Relaxed structures from a DFT study of CNH2 adsorbed on Ru/Si-terminated CsCl-type RuSi(110)

They can include metastable forms and reference structures, such as a clean host or a free molecule. Learned potentials proposed many of the starting structures, and made any amorphous part.

A slab (CH2NRu32Si32), relaxed in rev-vdW-DF2 with the first 32 atoms held:
68
Lattice="10.1525 0 0 -3.3842 9.5719 0 0 0 22.5" pbc="T T F"
Ru 0.846 1.196 6
Si 3.384 1.196 6
Ru 5.922 1.196 6
Si 8.46 1.196 6
Si 0 3.59 6
Ru 2.538 3.59 6
Si 5.076 3.59 6
Ru 7.614 3.59 6
Ru -0.846 5.982 6
Si 1.692 5.982 6
Ru 4.23 5.982 6
Si 6.768 5.982 6
Si -1.692 8.375 6
Ru 0.846 8.375 6
Si 3.384 8.375 6
Ru 5.922 8.375 6
Si 0 0 8.072
Ru 2.538 0 8.072
Si 5.076 0 8.072
Ru 7.614 0 8.072
Ru -0.846 2.393 8.072
Si 1.692 2.393 8.072
Ru 4.23 2.393 8.072
Si 6.768 2.393 8.072
Si -1.692 4.786 8.072
Ru 0.846 4.786 8.072
Si 3.384 4.786 8.072
Ru 5.922 4.786 8.072
Ru -2.538 7.179 8.072
Si 0 7.179 8.072
Ru 2.538 7.179 8.072
Si 5.076 7.179 8.072
Ru 0.858 1.184 10.088
Si 0.014 3.603 10.146
Ru 2.525 3.603 10.074
Ru -0.847 5.972 10.08
Ru 4.209 5.999 10.082
Ru 0.852 8.383 10.088
Ru 5.905 8.383 10.106
Si 3.372 1.196 10.162
Ru 5.956 1.193 10.158
Si 8.479 1.206 10.174
Si 5.037 3.615 10.168
Ru 7.613 3.566 10.159
Si 1.692 5.986 10.179
Si 6.766 5.991 10.161
Si -1.681 8.364 10.184
Si 3.387 8.378 10.196
Ru 4.136 2.391 12.11
Ru 0.825 4.767 12.117
Ru 5.88 4.862 12.111
Ru 7.631 7.13 12.121
Ru 2.523 7.195 12.127
Ru -0.814 9.56 12.132
Si 5.085 0.009 12.213
Ru -0.731 2.308 12.174
Si 3.365 4.792 12.244
Si -0.008 7.155 12.241
Si -3.275 9.494 12.211
Ru 4.362 9.523 12.208
Si 6.501 2.575 12.289
Si 8.445 4.731 12.261
Si 5.091 7.179 12.326
Si 1.681 2.37 12.386
C 7.824 1.786 13.298
N 7.684 0.836 14.302
H 6.788 0.766 14.797
H 8.5 0.621 14.878

A slab (CH2NRu32Si32), relaxed in rev-vdW-DF2 with the first 32 atoms held:
68
Lattice="10.1525 0 0 -3.3842 9.5719 0 0 0 22.5" pbc="T T F"
Ru 0.846 1.196 6
Si 3.384 1.196 6
Ru 5.922 1.196 6
Si 8.46 1.196 6
Si 0 3.59 6
Ru 2.538 3.59 6
Si 5.076 3.59 6
Ru 7.614 3.59 6
Ru -0.846 5.982 6
Si 1.692 5.982 6
Ru 4.23 5.982 6
Si 6.768 5.982 6
Si -1.692 8.375 6
Ru 0.846 8.375 6
Si 3.384 8.375 6
Ru 5.922 8.375 6
Si 0 0 8.072
Ru 2.538 0 8.072
Si 5.076 0 8.072
Ru 7.614 0 8.072
Ru -0.846 2.393 8.072
Si 1.692 2.393 8.072
Ru 4.23 2.393 8.072
Si 6.768 2.393 8.072
Si -1.692 4.786 8.072
Ru 0.846 4.786 8.072
Si 3.384 4.786 8.072
Ru 5.922 4.786 8.072
Ru -2.538 7.179 8.072
Si 0 7.179 8.072
Ru 2.538 7.179 8.072
Si 5.076 7.179 8.072
Ru 0.822 1.208 10.121
Ru 5.924 1.194 10.089
Si 8.434 1.159 10.128
Ru 2.519 3.608 10.121
Ru 7.634 3.571 10.121
Ru -0.822 5.97 10.122
Si 1.718 6.02 10.128
Ru 4.228 5.985 10.088
Ru 0.849 8.374 10.088
Ru 5.92 8.377 10.089
Si 3.398 1.187 10.18
Si 0 3.59 10.202
Si 5.076 3.589 10.183
Si 6.754 5.992 10.179
Si -1.692 8.376 10.183
Si 3.384 8.375 10.187
Ru 7.633 0.026 12.118
Ru 4.263 2.385 12.126
Ru 5.889 4.793 12.125
Ru 2.519 7.152 12.117
Ru 7.596 7.208 12.125
Ru -0.828 9.543 12.126
Si 1.795 2.32 12.205
Ru -0.803 2.455 12.239
Ru 0.801 4.723 12.242
Si 8.357 4.859 12.204
Si 0.014 0.036 12.314
Si 6.798 2.419 12.314
Si 3.355 4.76 12.315
Si -0.015 7.142 12.315
Si 5.07 7.183 12.268
Si 1.698 9.567 12.267
C -0.008 3.591 13.696
N -0.016 3.593 15.015
H -0.527 2.882 15.54
H 0.481 4.308 15.546

A slab (CH2NRu32Si32), relaxed in rev-vdW-DF2 with the first 32 atoms held:
68
Lattice="10.1525 0 0 -3.3842 9.5719 0 0 0 22.5" pbc="T T F"
Ru 0.846 1.196 6
Si 3.384 1.196 6
Ru 5.922 1.196 6
Si 8.46 1.196 6
Si 0 3.59 6
Ru 2.538 3.59 6
Si 5.076 3.59 6
Ru 7.614 3.59 6
Ru -0.846 5.982 6
Si 1.692 5.982 6
Ru 4.23 5.982 6
Si 6.768 5.982 6
Si -1.692 8.375 6
Ru 0.846 8.375 6
Si 3.384 8.375 6
Ru 5.922 8.375 6
Si 0 0 8.072
Ru 2.538 0 8.072
Si 5.076 0 8.072
Ru 7.614 0 8.072
Ru -0.846 2.393 8.072
Si 1.692 2.393 8.072
Ru 4.23 2.393 8.072
Si 6.768 2.393 8.072
Si -1.692 4.786 8.072
Ru 0.846 4.786 8.072
Si 3.384 4.786 8.072
Ru 5.922 4.786 8.072
Ru -2.538 7.179 8.072
Si 0 7.179 8.072
Ru 2.538 7.179 8.072
Si 5.076 7.179 8.072
Ru 0.848 1.194 10.089
Si 3.357 1.159 10.128
Ru 5.898 1.209 10.121
Ru 2.557 3.571 10.121
Ru 7.595 3.608 10.121
Ru -0.848 5.984 10.089
Ru 4.254 5.97 10.121
Si 6.795 6.02 10.128
Ru 0.843 8.377 10.088
Ru 5.925 8.374 10.089
Si 8.474 1.187 10.18
Si 0 3.59 10.183
Si 5.076 3.589 10.202
Si 1.678 5.992 10.179
Si -1.692 8.375 10.187
Si 3.384 8.376 10.183
Ru 2.557 0.027 12.117
Ru -0.813 2.386 12.125
Ru 0.812 4.794 12.125
Ru 2.52 7.208 12.125
Ru 7.596 7.152 12.118
Ru 4.249 9.543 12.125
Si 6.871 2.321 12.206
Ru 4.274 2.455 12.241
Ru 5.878 4.723 12.241
Si 3.28 4.859 12.203
Si 5.091 0.037 12.315
Si 1.721 2.418 12.314
Si 8.43 4.76 12.315
Si 5.062 7.143 12.314
Si -0.006 7.183 12.267
Si -3.378 9.568 12.267
C 5.064 3.598 13.695
N 5.053 3.604 15.014
H 4.545 2.894 15.542
H 5.553 4.319 15.543

A slab (CH2NRu32Si32), relaxed in rev-vdW-DF2 with the first 32 atoms held:
68
Lattice="10.1525 0 0 -3.3842 9.5719 0 0 0 22.5" pbc="T T F"
Ru 0.846 1.196 6
Si 3.384 1.196 6
Ru 5.922 1.196 6
Si 8.46 1.196 6
Si 0 3.59 6
Ru 2.538 3.59 6
Si 5.076 3.59 6
Ru 7.614 3.59 6
Ru -0.846 5.982 6
Si 1.692 5.982 6
Ru 4.23 5.982 6
Si 6.768 5.982 6
Si -1.692 8.375 6
Ru 0.846 8.375 6
Si 3.384 8.375 6
Ru 5.922 8.375 6
Si 0 0 8.072
Ru 2.538 0 8.072
Si 5.076 0 8.072
Ru 7.614 0 8.072
Ru -0.846 2.393 8.072
Si 1.692 2.393 8.072
Ru 4.23 2.393 8.072
Si 6.768 2.393 8.072
Si -1.692 4.786 8.072
Ru 0.846 4.786 8.072
Si 3.384 4.786 8.072
Ru 5.922 4.786 8.072
Ru -2.538 7.179 8.072
Si 0 7.179 8.072
Ru 2.538 7.179 8.072
Si 5.076 7.179 8.072
Ru 0.844 1.193 10.074
Ru 5.931 1.19 10.084
Ru 2.538 3.59 10.132
Ru 7.614 3.59 10.095
Ru -0.855 5.988 10.084
Ru 4.233 5.986 10.074
Ru 0.846 8.375 10.096
Ru 5.922 8.375 10.093
Si 3.388 1.19 10.182
Si 8.463 1.19 10.179
Si -0.007 3.591 10.182
Si 5.083 3.588 10.182
Si 1.689 5.988 10.182
Si 6.765 5.989 10.179
Si -1.7 8.376 10.179
Si 3.392 8.375 10.179
Ru 2.517 0.006 12.12
Ru 7.615 0 12.127
Ru -0.834 2.375 12.12
Ru 4.273 2.363 12.116
Ru 0.804 4.816 12.116
Ru 5.91 4.804 12.12
Ru -2.538 7.179 12.127
Ru 2.559 7.173 12.12
Si 1.671 2.363 12.294
Si 6.773 2.394 12.265
Si 3.405 4.816 12.294
Si 8.456 4.784 12.265
Si 0 7.184 12.265
Si 5.089 7.197 12.285
Si 1.693 9.567 12.265
Si 6.755 9.553 12.285
C 2.538 3.589 13.467
N 2.536 3.591 14.825
H 2.049 2.874 15.356
H 3.051 4.289 15.355
